Relaxed structures: Fm-3m KCl(110) on R-3m RbYS2(10-14)

4 cells of KCl(110) on 3 of RbYS2(10-14), with [1-10] along [20-2-1]; the film is strained by +1.3% and −2.7% in the plane and −0.2% along its normal. The learned potential PET-MAD placed the film on the substrate, for up to three pairs of terminations. DFT then relaxed up to 6 Å on each side of the interface, with the rest of the substrate held and the rest of the film rigid, and the same atoms of each slab alone.

The interface (36 Cl, 36 K, 21 Rb, 42 S and 21 Y atoms), relaxed in r2SCAN+rVV10:
156
Lattice="0 8.9362 0 -12.1425 0 0 0 0 51.84" pbc="T T F"
Rb -12.137 6.787 6.541
Rb -8.089 6.787 6.541
Rb -4.042 6.787 6.541
S -10.117 0.532 6.582
S -6.069 0.532 6.582
S -2.022 0.532 6.582
Y -8.095 2.256 7.017
Y -4.048 2.256 7.017
Y 0 2.256 7.017
S -10.117 4.167 7.006
S -6.07 4.167 7.006
S -2.022 4.167 7.006
S -8.094 2.355 9.656
S -4.047 2.355 9.656
S 0 2.355 9.656
Y -10.12 4.265 9.765
Y -6.072 4.265 9.765
Y -2.024 4.265 9.765
Rb -10.117 8.656 9.757
Rb -6.069 8.656 9.757
Rb -2.022 8.656 9.757
S -8.095 6.103 9.978
S -4.048 6.103 9.978
S 0 6.103 9.978
S -10.119 4.202 12.546
S -6.071 4.202 12.546
S -2.024 4.202 12.546
Rb -8.095 1.603 12.77
Rb -4.047 1.603 12.77
Rb 0 1.603 12.77
Y -8.095 6.071 12.77
Y -4.047 6.071 12.77
Y 0 6.071 12.77
S -10.119 7.941 12.993
S -6.071 7.941 12.993
S -2.024 7.941 12.993
S -8.095 6.035 15.533
S -4.047 6.035 15.533
S 0 6.035 15.533
Rb -10.119 3.437 15.757
Rb -6.071 3.437 15.757
Rb -2.024 3.437 15.757
Y -10.119 7.905 15.757
Y -6.071 7.905 15.757
Y -2.024 7.905 15.757
S -8.095 0.838 15.981
S -4.047 0.838 15.981
S 0 0.838 15.981
S -10.119 7.868 18.521
S -6.071 7.868 18.521
S -2.024 7.868 18.521
Y -8.095 0.802 18.745
Y -4.047 0.802 18.745
Y 0 0.802 18.745
Rb -8.095 5.27 18.745
Rb -4.047 5.27 18.745
Rb 0 5.27 18.745
S -10.119 2.671 18.968
S -6.071 2.671 18.968
S -2.024 2.671 18.968
S -4.046 0.758 21.488
S -12.129 0.762 21.55
S -8.106 0.762 21.55
Y -6.102 2.603 21.705
Y -1.99 2.603 21.707
S -4.044 4.508 21.705
Rb -6.117 7.121 21.687
Rb -1.973 7.123 21.697
Y -10.117 2.628 21.824
Rb -10.115 7.113 21.921
S -12.135 4.495 22.022
S -8.1 4.494 22.016
Y -4.047 4.625 24.265
S -5.944 2.663 24.445
S -2.147 2.663 24.452
Rb -4.053 0.087 24.592
S -10.114 2.637 24.645
Y -7.976 4.518 24.758
Y -0.108 4.516 24.767
S -5.981 6.337 24.868
S -2.111 6.335 24.891
Rb -7.975 0.08 24.962
Rb -0.106 0.078 24.963
S -10.113 6.195 25.247
Cl -7.204 3.849 27.524
Cl -0.844 3.839 27.528
K -4.016 3.327 27.603
K -3.99 7.522 27.618
K -10.094 3.536 27.844
K -10.068 7.82 27.942
Cl -7.01 8.254 27.936
Cl -0.977 8.242 27.953
Cl -4.003 1.256 29.815
K -7.037 1.493 29.916
K -0.971 1.489 29.922
Cl -4.002 5.553 29.869
K -7.039 5.88 29.881
K -0.963 5.874 29.889
Cl -10.074 1.323 29.962
Cl -10.072 5.713 30.074
K -3.996 3.502 32.135
Cl -7.025 3.622 32.142
Cl -0.966 3.62 32.145
K -10.07 8.039 32.149
K -3.999 7.998 32.059
Cl -7.027 8.082 32.134
Cl -0.972 8.08 32.138
K -10.066 3.538 32.188
Cl -10.067 1.34 34.33
K -7.031 1.34 34.33
Cl -3.995 1.34 34.33
K -0.96 1.34 34.33
Cl -10.067 5.808 34.33
K -7.031 5.808 34.33
Cl -3.995 5.808 34.33
K -0.96 5.808 34.33
K -10.067 3.574 36.532
Cl -7.031 3.574 36.532
K -3.995 3.574 36.532
Cl -0.96 3.574 36.532
K -10.067 8.042 36.532
Cl -7.031 8.042 36.532
K -3.995 8.042 36.532
Cl -0.96 8.042 36.532
Cl -10.067 1.34 38.734
K -7.031 1.34 38.734
Cl -3.995 1.34 38.734
K -0.96 1.34 38.734
Cl -10.067 5.808 38.734
K -7.031 5.808 38.734
Cl -3.995 5.808 38.734
K -0.96 5.808 38.734
K -10.067 3.574 40.937
Cl -7.031 3.574 40.937
K -3.995 3.574 40.937
Cl -0.96 3.574 40.937
K -10.067 8.042 40.937
Cl -7.031 8.042 40.937
K -3.995 8.042 40.937
Cl -0.96 8.042 40.937
Cl -10.062 1.34 43.162
K -7.028 1.342 43.169
Cl -3.99 1.34 43.162
K -0.957 1.342 43.169
Cl -10.062 5.808 43.162
K -7.028 5.81 43.169
Cl -3.99 5.808 43.162
K -0.957 5.81 43.169
K -10.069 3.569 45.245
K -3.998 3.569 45.245
K -10.069 8.038 45.245
K -3.998 8.038 45.245
Cl -7.031 3.578 45.298
Cl -0.96 3.578 45.298
Cl -7.031 8.046 45.298
Cl -0.96 8.046 45.298

The strained slab of Fm-3m KCl(110) alone (36 Cl and 36 K atoms), relaxed in r2SCAN+rVV10:
72
Lattice="0 8.9362 0 -12.1425 0 0 0 0 30.72" pbc="T T F"
Cl -7.024 3.577 6.595
Cl -0.955 3.575 6.594
Cl -7.026 8.046 6.597
Cl -0.956 8.046 6.594
K -10.061 3.567 6.668
K -3.989 3.566 6.67
K -10.063 8.037 6.669
K -3.991 8.032 6.67
K -7.024 1.342 8.72
K -0.953 1.341 8.72
K -7.025 5.808 8.719
K -0.954 5.81 8.72
Cl -10.062 1.337 8.761
Cl -3.99 1.336 8.76
Cl -10.063 5.807 8.759
Cl -3.991 5.803 8.761
K -10.064 3.569 10.977
Cl -7.03 3.574 10.957
K -3.992 3.568 10.976
Cl -0.957 3.575 10.958
K -10.059 8.039 10.977
Cl -7.026 8.043 10.957
K -3.988 8.038 10.978
Cl -0.952 8.044 10.957
Cl -10.06 1.339 13.157
K -7.024 1.339 13.157
Cl -3.989 1.339 13.157
K -0.953 1.339 13.157
Cl -10.06 5.807 13.157
K -7.024 5.807 13.157
Cl -3.989 5.807 13.157
K -0.953 5.807 13.157
K -10.06 3.573 15.36
Cl -7.024 3.573 15.36
K -3.989 3.573 15.36
Cl -0.953 3.573 15.36
K -10.06 8.041 15.36
Cl -7.024 8.041 15.36
K -3.989 8.041 15.36
Cl -0.953 8.041 15.36
Cl -10.06 1.339 17.562
K -7.024 1.339 17.562
Cl -3.989 1.339 17.562
K -0.953 1.339 17.562
Cl -10.06 5.807 17.562
K -7.024 5.807 17.562
Cl -3.989 5.807 17.562
K -0.953 5.807 17.562
K -10.06 3.573 19.765
Cl -7.024 3.573 19.765
K -3.989 3.573 19.765
Cl -0.953 3.573 19.765
K -10.06 8.041 19.765
Cl -7.024 8.041 19.765
K -3.989 8.041 19.765
Cl -0.953 8.041 19.765
Cl -10.055 1.339 21.99
K -7.022 1.341 21.997
Cl -3.984 1.339 21.99
K -0.95 1.341 21.997
Cl -10.055 5.807 21.99
K -7.022 5.809 21.997
Cl -3.984 5.807 21.99
K -0.95 5.809 21.997
K -10.062 3.568 24.073
Cl -7.025 3.577 24.126
K -3.991 3.568 24.073
Cl -0.954 3.577 24.126
K -10.062 8.036 24.073
Cl -7.025 8.045 24.126
K -3.991 8.036 24.073
Cl -0.954 8.045 24.126
